Relaxed structures from a DFT study of Hf in place of Al at the 180° domain wall on (21-30) in wurtzite AlN

They can include metastable forms and reference structures, such as a clean host or a free molecule. Learned potentials proposed many of the starting structures, and made any amorphous part.

The defect with the wall at one place (Al107HfN108, charge +1), relaxed in r2SCAN+rVV10:
216
Lattice="9.6921 0 0 0 8.5401 0 0 3.0522 28.6031" pbc="T T T"
N 2.537 0.246 0.39
N 7.382 0.247 0.393
Al 4.47 0.259 0.406
Al 9.314 0.259 0.41
N 0.114 2.067 0.744
N 4.959 2.068 0.742
Al 2.047 2.053 0.752
Al 6.891 2.054 0.753
N 2.535 5.744 1.448
N 7.381 5.745 1.449
Al 4.47 5.748 1.464
Al 9.315 5.748 1.465
N 0.127 7.569 1.79
Al 2.027 7.562 1.785
N 4.973 7.569 1.788
Al 6.872 7.563 1.786
N 2.549 2.691 2.489
Al 4.45 2.691 2.49
N 7.395 2.691 2.49
Al 9.296 2.691 2.491
N 0.126 4.515 2.842
Al 2.029 4.519 2.838
N 4.972 4.515 2.841
Al 6.874 4.519 2.839
N 2.547 8.18 3.543
N 7.393 8.18 3.543
Al 4.451 8.182 3.55
Al 9.297 8.182 3.551
N 0.124 1.47 3.895
Al 2.029 1.467 3.898
N 4.97 1.47 3.895
Al 6.875 1.467 3.898
N 2.547 5.128 4.597
Al 4.452 5.128 4.602
N 7.393 5.128 4.598
Al 9.298 5.128 4.602
N 0.124 6.957 4.948
Al 2.03 6.957 4.947
N 4.97 6.957 4.949
Al 6.876 6.957 4.948
N 2.547 2.079 5.654
Al 4.453 2.079 5.655
N 7.393 2.079 5.654
Al 9.299 2.08 5.655
N 0.124 3.909 6.005
Al 2.029 3.908 6
N 4.97 3.909 6.005
Al 6.875 3.908 6
N 2.547 7.567 6.707
Al 4.452 7.57 6.704
N 7.393 7.567 6.707
Al 9.298 7.569 6.704
N 0.124 0.856 7.06
Al 2.028 0.854 7.052
N 4.97 0.857 7.061
Al 6.874 0.854 7.052
N 2.549 4.521 7.761
Al 4.451 4.518 7.764
N 7.395 4.521 7.762
Al 9.298 4.518 7.763
N 0.126 6.346 8.111
Al 2.028 6.346 8.111
N 4.971 6.346 8.113
Al 6.873 6.346 8.111
N 2.55 1.467 8.816
Al 4.45 1.474 8.819
N 7.396 1.467 8.816
Al 9.296 1.474 8.817
Al 2.047 3.288 9.138
Al 6.892 3.288 9.138
N 0.113 3.291 9.152
N 4.957 3.292 9.155
Al 4.469 6.984 9.849
Al 9.314 6.984 9.845
N 2.537 6.969 9.859
N 7.381 6.971 9.857
N 0.115 8.789 10.211
Al 2.047 8.777 10.197
N 4.959 8.79 10.214
Al 6.891 8.778 10.197
Al 0.213 3.92 10.971
N 2.145 3.908 10.978
Al 5.059 3.92 10.975
N 6.99 3.908 10.977
Al 2.638 5.715 11.32
N 4.568 5.728 11.329
Al 7.481 5.716 11.317
N 9.414 5.728 11.32
Al 0.212 9.409 12.031
N 2.147 9.406 12.038
Al 5.058 9.41 12.036
N 6.993 9.406 12.037
Al 2.656 2.684 12.354
N 4.556 2.692 12.378
Al 7.501 2.684 12.353
N 9.401 2.69 12.37
Al 0.235 6.354 13.042
N 2.136 6.353 13.075
Al 5.077 6.354 13.058
N 6.977 6.354 13.07
Al 2.656 8.181 13.411
N 4.557 8.178 13.432
Al 7.499 8.179 13.409
N 9.402 8.173 13.424
Al 0.231 3.301 14.112
N 2.135 3.302 14.133
Al 5.079 3.304 14.124
N 6.984 3.303 14.132
Al 2.658 5.128 14.465
N 4.559 5.133 14.485
Al 7.497 5.133 14.457
N 9.404 5.136 14.455
Al 0.233 8.784 15.165
N 2.136 8.788 15.192
Al 5.077 8.79 15.178
N 6.982 8.786 15.187
Al 2.657 2.078 15.521
N 4.56 2.08 15.541
Al 7.496 2.072 15.518
N 9.404 2.063 15.52
N 2.142 5.741 16.248
Al 0.238 5.756 16.172
Al 5.073 5.755 16.224
N 6.974 5.754 16.228
Al 2.655 7.577 16.591
N 4.558 7.576 16.603
Al 7.497 7.579 16.587
N 9.409 7.571 16.607
Al 0.24 2.66 17.247
N 2.144 2.697 17.302
Al 5.072 2.677 17.294
N 6.973 2.679 17.295
N 9.367 4.482 17.516
Al 2.688 4.518 17.627
Al 7.447 4.503 17.58
N 4.594 4.527 17.667
Al 0.237 8.24 18.343
Al 5.075 8.191 18.349
N 2.141 8.187 18.372
N 6.978 8.2 18.356
Al 2.658 10.022 18.72
N 4.558 10.014 18.721
Al 7.496 10.026 18.713
N 9.409 10.051 18.716
Hf 0.085 5.132 19.424
N 2.155 5.133 19.425
Al 5.118 5.131 19.425
N 7.093 5.132 19.425
Al 2.687 6.993 19.787
N 4.594 6.958 19.779
Al 7.447 7.039 19.798
N 9.369 7.113 19.81
Al 0.237 10.57 20.517
N 2.142 10.623 20.491
Al 5.075 10.603 20.487
N 6.978 10.601 20.488
N 4.595 3.916 20.834
Al 2.687 3.897 20.867
Al 7.447 3.865 20.904
N 9.368 3.82 20.955
N 2.144 7.571 21.543
Al 0.24 7.605 21.6
Al 5.073 7.573 21.57
N 6.973 7.576 21.564
Al 2.661 9.405 21.919
N 4.56 9.402 21.902
Al 7.495 9.4 21.926
N 9.404 9.4 21.932
N 2.143 4.514 22.605
Al 5.074 4.523 22.632
N 6.975 4.519 22.627
Al 0.238 4.503 22.681
Al 2.656 6.349 22.973
N 4.558 6.35 22.96
Al 7.497 6.349 22.976
N 9.409 6.342 22.956
Al 0.232 10.013 23.698
N 2.138 10.01 23.666
Al 5.076 10.01 23.68
N 6.982 10.013 23.67
Al 2.66 3.295 24.035
N 4.56 3.3 24.019
Al 7.497 3.297 24.046
N 9.404 3.296 24.051
Al 0.231 6.96 24.741
N 2.135 6.956 24.717
Al 5.078 6.961 24.734
N 6.985 6.957 24.721
Al 2.657 8.784 25.083
N 4.56 8.787 25.072
Al 7.5 8.785 25.085
N 9.405 8.785 25.079
Al 0.234 3.908 25.814
N 2.136 3.912 25.779
Al 5.076 3.909 25.798
N 6.977 3.912 25.785
Al 2.657 5.738 26.144
N 4.558 5.738 26.127
Al 7.501 5.737 26.147
N 9.403 5.737 26.132
N 2.133 9.397 26.83
N 6.979 9.398 26.832
Al 0.233 9.403 26.855
Al 5.079 9.404 26.85
Al 2.637 11.217 27.173
N 4.57 11.222 27.17
Al 7.481 11.219 27.177
N 9.416 11.22 27.179
Al 0.214 6.374 27.886
N 2.146 6.36 27.875
Al 5.059 6.374 27.883
N 6.991 6.361 27.876
Al 2.637 8.168 28.23
N 4.568 8.181 28.227
Al 7.482 8.168 28.232
N 9.414 8.18 28.23

The defect with the wall at one place (Al107HfN108, charge +1), relaxed in r2SCAN+rVV10:
216
Lattice="9.6921 0 0 0 8.5401 0 0 3.0522 28.6031" pbc="T T T"
N 2.542 0.247 0.374
N 7.387 0.246 0.375
Al 4.473 0.259 0.372
Al 9.319 0.259 0.368
N 0.118 2.067 0.717
Al 2.051 2.055 0.714
N 4.964 2.067 0.726
Al 6.894 2.053 0.717
N 2.54 5.745 1.434
Al 4.474 5.749 1.433
N 7.385 5.744 1.435
Al 9.32 5.748 1.428
Al 2.031 7.563 1.75
N 0.131 7.568 1.767
N 4.976 7.57 1.775
Al 6.876 7.563 1.751
Al 9.297 2.692 2.439
N 2.555 2.692 2.467
Al 4.455 2.692 2.456
N 7.396 2.691 2.472
N 0.13 4.511 2.821
Al 2.033 4.518 2.806
N 4.975 4.516 2.829
Al 6.876 4.519 2.808
N 2.548 8.181 3.53
Al 4.453 8.182 3.521
N 7.397 8.18 3.53
Al 9.301 8.18 3.509
N 0.128 1.474 3.852
Al 2.035 1.471 3.854
N 4.973 1.471 3.882
Al 6.874 1.467 3.862
N 2.55 5.125 4.584
Al 4.455 5.128 4.575
N 7.396 5.126 4.589
Al 9.299 5.122 4.563
N 0.128 6.942 4.918
Al 2.036 6.951 4.915
N 4.972 6.958 4.939
Al 6.875 6.957 4.918
N 2.557 2.092 5.626
Al 4.458 2.093 5.622
N 7.39 2.079 5.645
Al 9.294 2.094 5.57
N 0.123 3.91 6.004
Al 2.035 3.917 5.985
N 4.974 3.914 6
Al 6.877 3.916 5.989
Al 9.292 7.539 6.645
N 2.558 7.557 6.692
Al 4.46 7.555 6.691
N 7.388 7.575 6.7
N 0.165 0.821 6.913
Al 2.085 0.841 6.978
Al 6.844 0.856 7.025
N 4.938 0.865 7.064
Al 4.457 4.529 7.747
Al 9.295 4.579 7.74
N 2.554 4.538 7.753
N 7.392 4.525 7.769
N 0.123 6.389 8.113
Al 2.036 6.364 8.111
N 4.974 6.352 8.118
Al 6.874 6.36 8.117
N 2.438 1.471 8.824
Al 4.414 1.469 8.823
N 7.376 1.471 8.823
Hf 9.446 1.471 8.822
N 4.938 3.296 9.176
Al 6.845 3.331 9.185
Al 2.085 3.377 9.195
N 0.163 3.451 9.207
N 2.554 6.939 9.886
Al 4.457 6.942 9.885
Al 9.295 6.908 9.915
N 7.391 6.961 9.889
N 4.937 8.794 10.232
Al 2.084 8.744 10.302
Al 6.844 8.775 10.264
N 0.165 8.697 10.353
N 7.388 3.909 10.941
N 2.558 3.914 10.962
Al 4.459 3.911 10.967
Al 9.292 3.943 10.998
N 0.128 5.739 11.329
Al 2.037 5.739 11.324
N 4.972 5.741 11.3
Al 6.871 5.743 11.316
N 2.557 9.398 12.024
Al 4.458 9.402 12.03
N 7.39 9.393 12.002
Al 9.294 9.382 12.078
N 0.123 2.681 12.353
Al 2.035 2.688 12.373
N 4.974 2.688 12.357
Al 6.876 2.688 12.37
Al 4.456 6.349 13.078
N 7.395 6.348 13.064
N 2.55 6.351 13.067
Al 9.3 6.351 13.096
N 0.128 8.174 13.449
Al 2.035 8.176 13.443
N 4.973 8.178 13.416
Al 6.872 8.174 13.433
N 2.548 3.296 14.118
Al 4.454 3.299 14.131
N 7.397 3.295 14.115
Al 9.302 3.299 14.138
N 0.127 5.124 14.476
Al 2.032 5.124 14.483
N 4.972 5.126 14.47
Al 6.876 5.123 14.48
N 2.555 8.791 15.182
Al 4.456 8.788 15.196
N 7.396 8.79 15.176
Al 9.299 8.786 15.212
N 0.129 2.075 15.529
Al 2.031 2.076 15.544
N 4.975 2.077 15.524
Al 6.876 2.076 15.542
N 2.554 5.737 16.229
Al 4.453 5.743 16.248
N 7.399 5.736 16.227
Al 9.299 5.742 16.253
N 0.116 7.559 16.576
Al 2.051 7.557 16.574
N 4.962 7.561 16.568
Al 6.895 7.556 16.571
N 2.541 2.7 17.274
Al 4.473 2.713 17.28
N 7.387 2.699 17.272
Al 9.319 2.713 17.283
N 0.118 4.519 17.628
Al 2.05 4.507 17.629
N 4.964 4.519 17.625
Al 6.895 4.507 17.628
Al 0.218 8.19 18.411
N 2.15 8.178 18.394
Al 5.063 8.19 18.406
N 6.995 8.177 18.391
N 4.573 9.999 18.743
N 9.418 9.998 18.744
Al 2.641 9.985 18.754
Al 7.486 9.984 18.753
N 2.152 5.136 19.45
N 6.997 5.135 19.448
Al 0.217 5.139 19.466
Al 5.063 5.139 19.464
Al 2.66 6.954 19.786
N 4.56 6.96 19.788
Al 7.505 6.953 19.785
N 9.405 6.96 19.79
Al 0.236 10.622 20.491
N 2.138 10.622 20.49
Al 5.082 10.622 20.491
N 6.984 10.622 20.49
Al 2.658 3.91 20.839
N 4.561 3.906 20.841
Al 7.504 3.91 20.839
N 9.406 3.906 20.842
N 2.14 7.571 21.544
N 6.986 7.571 21.543
Al 0.235 7.573 21.552
Al 5.082 7.573 21.551
Al 2.657 9.398 21.898
N 4.563 9.401 21.896
Al 7.503 9.398 21.898
N 9.409 9.401 21.896
Al 0.235 4.519 22.603
N 2.139 4.519 22.598
Al 5.081 4.519 22.603
N 6.985 4.519 22.598
Al 2.657 6.348 22.948
N 4.562 6.348 22.949
Al 7.502 6.348 22.948
N 9.408 6.348 22.949
Al 0.233 10.011 23.655
N 2.139 10.01 23.655
Al 5.079 10.011 23.655
N 6.985 10.01 23.655
Al 2.658 3.299 24
N 4.562 3.3 24.006
Al 7.504 3.299 24
N 9.408 3.3 24.005
Al 0.234 6.96 24.704
N 2.139 6.958 24.707
Al 5.08 6.96 24.705
N 6.985 6.958 24.707
Al 2.658 8.785 25.052
N 4.563 8.788 25.061
Al 7.504 8.785 25.052
N 9.409 8.787 25.06
Al 0.235 3.909 25.763
N 2.137 3.912 25.762
Al 5.081 3.909 25.764
N 6.983 3.912 25.762
Al 2.66 5.737 26.111
N 4.561 5.737 26.113
Al 7.505 5.737 26.111
N 9.406 5.737 26.111
Al 0.236 9.405 26.818
N 2.136 9.398 26.816
Al 5.082 9.405 26.819
N 6.982 9.398 26.816
Al 2.64 11.219 27.138
Al 7.485 11.219 27.138
N 4.575 11.223 27.155
N 9.419 11.223 27.152
Al 0.218 6.375 27.845
Al 5.063 6.375 27.849
N 2.151 6.362 27.858
N 6.995 6.36 27.859
Al 2.641 8.169 28.197
N 4.573 8.181 28.215
Al 7.485 8.168 28.197
N 9.417 8.18 28.212

The defect with the wall at one place (Al107HfN108, charge +1), relaxed in r2SCAN+rVV10:
216
Lattice="9.6921 0 0 0 8.5401 0 0 3.0522 28.6031" pbc="T T T"
N 2.539 0.247 0.381
N 7.385 0.247 0.381
Al 4.471 0.259 0.386
Al 9.317 0.259 0.387
N 0.116 2.067 0.733
Al 2.048 2.053 0.734
N 4.961 2.067 0.733
Al 6.894 2.053 0.734
N 2.537 5.744 1.438
Al 4.472 5.748 1.445
N 7.383 5.744 1.439
Al 9.317 5.748 1.444
N 0.129 7.569 1.777
Al 2.029 7.562 1.765
N 4.975 7.569 1.778
Al 6.875 7.562 1.765
N 2.551 2.69 2.479
Al 4.452 2.69 2.471
N 7.396 2.69 2.48
Al 9.298 2.69 2.471
N 0.128 4.515 2.829
Al 2.031 4.518 2.818
N 4.974 4.515 2.831
Al 6.876 4.519 2.819
N 2.549 8.179 3.533
Al 4.453 8.182 3.531
N 7.394 8.179 3.534
Al 9.299 8.181 3.53
N 0.126 1.469 3.884
Al 2.031 1.466 3.878
N 4.972 1.469 3.886
Al 6.877 1.466 3.879
N 2.55 5.128 4.586
Al 4.454 5.128 4.582
N 7.395 5.128 4.587
Al 9.299 5.128 4.579
N 0.126 6.956 4.938
Al 2.032 6.956 4.929
N 4.972 6.957 4.94
Al 6.878 6.957 4.93
N 2.549 2.078 5.644
Al 4.455 2.078 5.636
N 7.395 2.078 5.646
Al 9.301 2.078 5.633
N 0.127 3.908 5.987
Al 2.031 3.908 5.978
N 4.972 3.908 5.995
Al 6.876 3.907 5.979
N 2.549 7.565 6.699
Al 4.454 7.569 6.688
N 7.395 7.566 6.7
Al 9.3 7.568 6.685
N 0.124 0.855 7.049
Al 2.029 0.852 7.032
Al 6.877 0.853 7.035
N 4.973 0.856 7.053
N 2.554 4.522 7.747
Al 4.454 4.519 7.743
N 7.396 4.52 7.75
Al 9.299 4.517 7.732
N 0.127 6.34 8.101
Al 2.03 6.344 8.095
N 4.974 6.345 8.107
Al 6.875 6.345 8.096
N 2.554 1.464 8.804
Al 4.452 1.471 8.801
N 7.397 1.468 8.814
Al 9.3 1.471 8.797
N 0.125 3.294 9.119
Al 2.062 3.286 9.112
N 4.952 3.293 9.147
Al 6.885 3.291 9.116
Al 4.468 6.979 9.838
Al 9.315 6.977 9.828
N 2.538 6.961 9.854
N 7.384 6.968 9.854
N 0.128 8.774 10.188
Al 2.062 8.772 10.177
N 4.952 8.788 10.209
Al 6.883 8.773 10.184
Al 0.217 3.936 10.906
N 2.149 3.907 10.973
Al 5.054 3.933 10.96
N 6.98 3.925 10.959
Al 2.638 5.721 11.324
N 4.566 5.734 11.333
Al 7.477 5.727 11.322
N 9.416 5.731 11.338
Al 0.219 9.378 11.987
N 2.153 9.41 12.032
Al 5.051 9.395 12.034
N 6.979 9.395 12.031
N 9.361 2.652 12.23
Al 2.686 2.681 12.335
Al 7.45 2.668 12.291
N 4.587 2.697 12.386
Al 0.236 6.41 13.056
N 2.136 6.358 13.089
Al 5.074 6.362 13.064
N 6.973 6.372 13.075
Al 2.656 8.193 13.432
N 4.553 8.181 13.44
Al 7.494 8.197 13.429
N 9.404 8.218 13.434
Hf 0.085 3.305 14.142
N 2.153 3.304 14.142
Al 5.117 3.303 14.144
N 7.091 3.304 14.142
N 4.592 5.129 14.496
Al 2.685 5.162 14.505
Al 7.446 5.209 14.516
N 9.367 5.284 14.528
Al 0.235 8.74 15.236
N 2.139 8.792 15.207
Al 5.074 8.773 15.206
N 6.977 8.77 15.206
Al 7.446 2.036 15.62
Al 2.685 2.067 15.582
N 4.593 2.086 15.55
N 9.366 1.991 15.671
N 2.142 5.741 16.26
Al 5.071 5.743 16.286
N 6.972 5.747 16.281
Al 0.238 5.775 16.317
Al 2.66 7.576 16.635
N 4.559 7.572 16.619
Al 7.493 7.571 16.643
N 9.402 7.571 16.648
N 2.141 2.684 17.321
Al 5.073 2.694 17.349
N 6.974 2.689 17.343
Al 0.237 2.674 17.397
Al 2.655 4.52 17.689
N 4.557 4.52 17.677
Al 7.496 4.52 17.693
N 9.408 4.513 17.672
Al 0.231 8.184 18.413
N 2.136 8.18 18.382
Al 5.076 8.18 18.396
N 6.981 8.183 18.386
N 4.559 10.009 18.735
Al 2.658 10.005 18.754
Al 7.495 10.007 18.764
N 9.403 10.005 18.767
N 2.134 5.129 19.434
N 6.984 5.129 19.437
Al 0.23 5.13 19.458
Al 5.077 5.131 19.451
Al 2.654 6.958 19.802
N 4.559 6.959 19.788
Al 7.498 6.959 19.805
N 9.404 6.957 19.794
Al 0.232 10.619 20.526
N 2.137 10.62 20.496
Al 5.074 10.621 20.51
N 6.979 10.62 20.502
N 4.559 3.91 20.843
N 9.405 3.909 20.848
Al 2.654 3.909 20.856
Al 7.498 3.909 20.859
N 2.136 7.569 21.548
Al 0.23 7.569 21.565
Al 5.076 7.57 21.56
N 6.982 7.57 21.55
Al 2.654 9.397 21.913
N 4.559 9.398 21.902
Al 7.498 9.398 21.916
N 9.404 9.396 21.91
Al 0.23 4.52 22.617
N 2.136 4.52 22.603
Al 5.076 4.52 22.614
N 6.981 4.52 22.605
Al 2.654 6.348 22.964
N 4.559 6.348 22.955
Al 7.499 6.348 22.965
N 9.405 6.348 22.957
Al 0.23 10.009 23.675
N 2.136 10.01 23.661
Al 5.075 10.01 23.671
N 6.981 10.01 23.663
Al 2.655 3.299 24.015
N 4.559 3.3 24.01
Al 7.5 3.299 24.016
N 9.405 3.299 24.012
Al 0.231 6.96 24.721
N 2.136 6.958 24.714
Al 5.077 6.96 24.72
N 6.982 6.958 24.715
Al 2.655 8.785 25.069
N 4.559 8.787 25.067
Al 7.501 8.785 25.07
N 9.405 8.787 25.069
Al 0.232 3.908 25.78
N 2.134 3.912 25.768
Al 5.077 3.908 25.779
N 6.98 3.912 25.768
Al 2.656 5.737 26.128
N 4.558 5.736 26.119
Al 7.502 5.737 26.128
N 9.404 5.736 26.12
Al 0.233 9.404 26.835
N 2.133 9.398 26.822
Al 5.079 9.405 26.834
N 6.979 9.398 26.823
Al 2.637 11.219 27.154
N 4.571 11.223 27.16
Al 7.482 11.219 27.154
N 9.417 11.223 27.161
Al 0.214 6.373 27.865
N 2.147 6.36 27.866
Al 5.06 6.373 27.865
N 6.993 6.36 27.867
Al 2.638 8.168 28.212
N 4.569 8.18 28.219
Al 7.483 8.168 28.212
N 9.415 8.18 28.219

The defect with the wall at one place (Al107HfN108, charge +1), relaxed in r2SCAN+rVV10:
216
Lattice="9.6921 0 0 0 8.5401 0 0 3.0522 28.6031" pbc="T T T"
N 2.538 0.247 0.381
N 7.384 0.247 0.381
Al 4.47 0.259 0.387
Al 9.316 0.259 0.387
N 0.115 2.067 0.733
Al 2.047 2.053 0.734
N 4.961 2.067 0.733
Al 6.893 2.053 0.734
N 2.536 5.744 1.439
Al 4.471 5.748 1.445
N 7.382 5.744 1.439
Al 9.317 5.748 1.444
N 0.128 7.569 1.777
Al 2.028 7.562 1.765
N 4.974 7.569 1.778
Al 6.874 7.562 1.765
N 2.549 2.69 2.48
Al 4.451 2.69 2.471
N 7.395 2.691 2.479
Al 9.297 2.69 2.47
N 0.127 4.515 2.829
Al 2.03 4.519 2.82
N 4.973 4.515 2.831
Al 6.875 4.519 2.819
N 2.547 8.179 3.534
Al 4.452 8.182 3.532
N 7.393 8.179 3.533
Al 9.298 8.181 3.531
N 0.125 1.469 3.884
Al 2.03 1.466 3.878
N 4.971 1.469 3.885
Al 6.876 1.466 3.878
N 2.548 5.128 4.588
Al 4.452 5.129 4.582
N 7.394 5.128 4.586
Al 9.298 5.129 4.579
N 0.125 6.957 4.939
Al 2.031 6.957 4.93
N 4.97 6.957 4.941
Al 6.877 6.957 4.929
N 2.548 2.078 5.644
Al 4.453 2.078 5.635
N 7.394 2.079 5.643
Al 9.299 2.078 5.632
N 0.126 3.906 5.987
Al 2.031 3.906 5.983
N 4.97 3.907 5.994
Al 6.875 3.907 5.979
N 2.547 7.568 6.702
Al 4.453 7.569 6.691
N 7.394 7.569 6.699
Al 9.3 7.568 6.688
N 0.124 0.857 7.048
Al 2.029 0.857 7.035
Al 6.876 0.857 7.035
N 4.971 0.858 7.052
Al 4.45 4.521 7.738
N 7.393 4.518 7.747
Al 9.299 4.519 7.725
N 2.547 4.516 7.755
N 0.123 6.342 8.104
Al 2.028 6.341 8.09
N 4.97 6.346 8.109
Al 6.874 6.345 8.087
N 2.549 1.471 8.807
Al 4.45 1.467 8.799
N 7.396 1.472 8.812
Al 9.301 1.464 8.797
N 0.129 3.299 9.139
Al 6.864 3.299 9.132
Al 2.034 3.296 9.152
N 4.968 3.296 9.157
N 2.55 6.947 9.867
Al 4.447 6.961 9.858
N 7.398 6.96 9.862
Al 9.299 6.959 9.851
N 0.128 8.766 10.185
Al 2.064 8.772 10.174
N 4.949 8.783 10.204
Al 6.883 8.776 10.176
Al 9.285 3.95 10.832
N 2.552 3.911 10.919
Al 4.487 3.943 10.89
N 7.359 3.938 10.888
Al 6.883 5.748 11.245
N 0.114 5.737 11.274
Al 2.055 5.722 11.254
N 4.955 5.75 11.27
Al 0.221 9.378 11.983
N 2.155 9.403 12.03
Al 5.055 9.393 12.029
N 6.98 9.387 12.024
N 9.374 2.637 12.246
Al 7.418 2.658 12.311
Al 2.684 2.658 12.364
N 4.618 2.687 12.394
Al 0.218 6.418 13.082
N 2.149 6.36 13.102
Al 5.055 6.37 13.091
N 6.986 6.377 13.088
Al 2.658 8.185 13.43
N 4.553 8.185 13.442
Al 7.497 8.192 13.426
N 9.405 8.222 13.436
Hf 0.09 3.303 14.135
N 2.159 3.301 14.142
Al 5.121 3.303 14.142
N 7.089 3.307 14.143
N 4.59 5.126 14.497
Al 2.687 5.163 14.5
Al 7.448 5.211 14.511
N 9.367 5.281 14.528
Al 0.238 8.743 15.237
N 2.141 8.793 15.207
Al 5.077 8.776 15.208
N 6.978 8.773 15.205
Al 7.449 2.036 15.62
Al 2.688 2.064 15.586
N 4.595 2.087 15.553
N 9.369 1.992 15.669
N 2.144 5.739 16.259
Al 5.073 5.742 16.289
N 6.973 5.745 16.28
Al 0.241 5.774 16.319
Al 2.661 7.574 16.634
N 4.56 7.572 16.618
Al 7.494 7.571 16.641
N 9.404 7.57 16.647
N 2.142 2.684 17.321
Al 5.075 2.694 17.349
N 6.976 2.69 17.343
Al 0.238 2.674 17.396
Al 2.656 4.52 17.689
N 4.558 4.52 17.677
Al 7.498 4.52 17.692
N 9.409 4.513 17.672
Al 0.232 8.183 18.413
N 2.137 8.18 18.382
Al 5.077 8.18 18.395
N 6.982 8.183 18.385
N 4.56 10.009 18.735
Al 2.659 10.004 18.754
Al 7.497 10.007 18.764
N 9.404 10.005 18.766
N 2.135 5.128 19.434
N 6.985 5.129 19.437
Al 0.231 5.13 19.458
Al 5.078 5.131 19.452
Al 2.655 6.957 19.802
N 4.56 6.958 19.788
Al 7.499 6.959 19.804
N 9.405 6.957 19.794
Al 0.233 10.619 20.526
N 2.138 10.62 20.497
Al 5.075 10.62 20.511
N 6.98 10.62 20.502
N 4.56 3.91 20.844
N 9.405 3.908 20.848
Al 2.655 3.909 20.856
Al 7.499 3.909 20.859
N 2.136 7.569 21.548
N 6.982 7.57 21.55
Al 0.231 7.569 21.565
Al 5.077 7.57 21.56
Al 2.655 9.397 21.913
N 4.559 9.398 21.902
Al 7.499 9.398 21.916
N 9.405 9.396 21.91
Al 0.231 4.52 22.617
N 2.136 4.52 22.603
Al 5.077 4.52 22.615
N 6.982 4.52 22.605
Al 2.654 6.348 22.964
N 4.559 6.348 22.955
Al 7.499 6.348 22.965
N 9.405 6.348 22.957
Al 0.23 10.009 23.675
N 2.136 10.009 23.661
Al 5.076 10.01 23.671
N 6.981 10.01 23.663
Al 2.655 3.299 24.016
N 4.559 3.3 24.01
Al 7.5 3.299 24.017
N 9.405 3.299 24.012
Al 0.231 6.96 24.722
N 2.136 6.957 24.714
Al 5.077 6.96 24.72
N 6.982 6.958 24.715
Al 2.655 8.785 25.069
N 4.559 8.787 25.067
Al 7.501 8.785 25.07
N 9.405 8.787 25.069
Al 0.231 3.908 25.78
N 2.134 3.912 25.768
Al 5.077 3.908 25.779
N 6.98 3.912 25.768
Al 2.656 5.737 26.128
N 4.557 5.736 26.119
Al 7.501 5.737 26.128
N 9.403 5.736 26.12
Al 0.233 9.404 26.835
N 2.133 9.398 26.823
Al 5.079 9.405 26.834
N 6.979 9.398 26.823
Al 2.636 11.219 27.154
N 4.571 11.223 27.16
Al 7.482 11.219 27.154
N 9.417 11.223 27.161
Al 0.214 6.373 27.865
N 2.146 6.36 27.866
Al 5.06 6.373 27.865
N 6.992 6.36 27.866
Al 2.637 8.168 28.213
N 4.569 8.18 28.219
Al 7.482 8.168 28.212
N 9.415 8.18 28.219
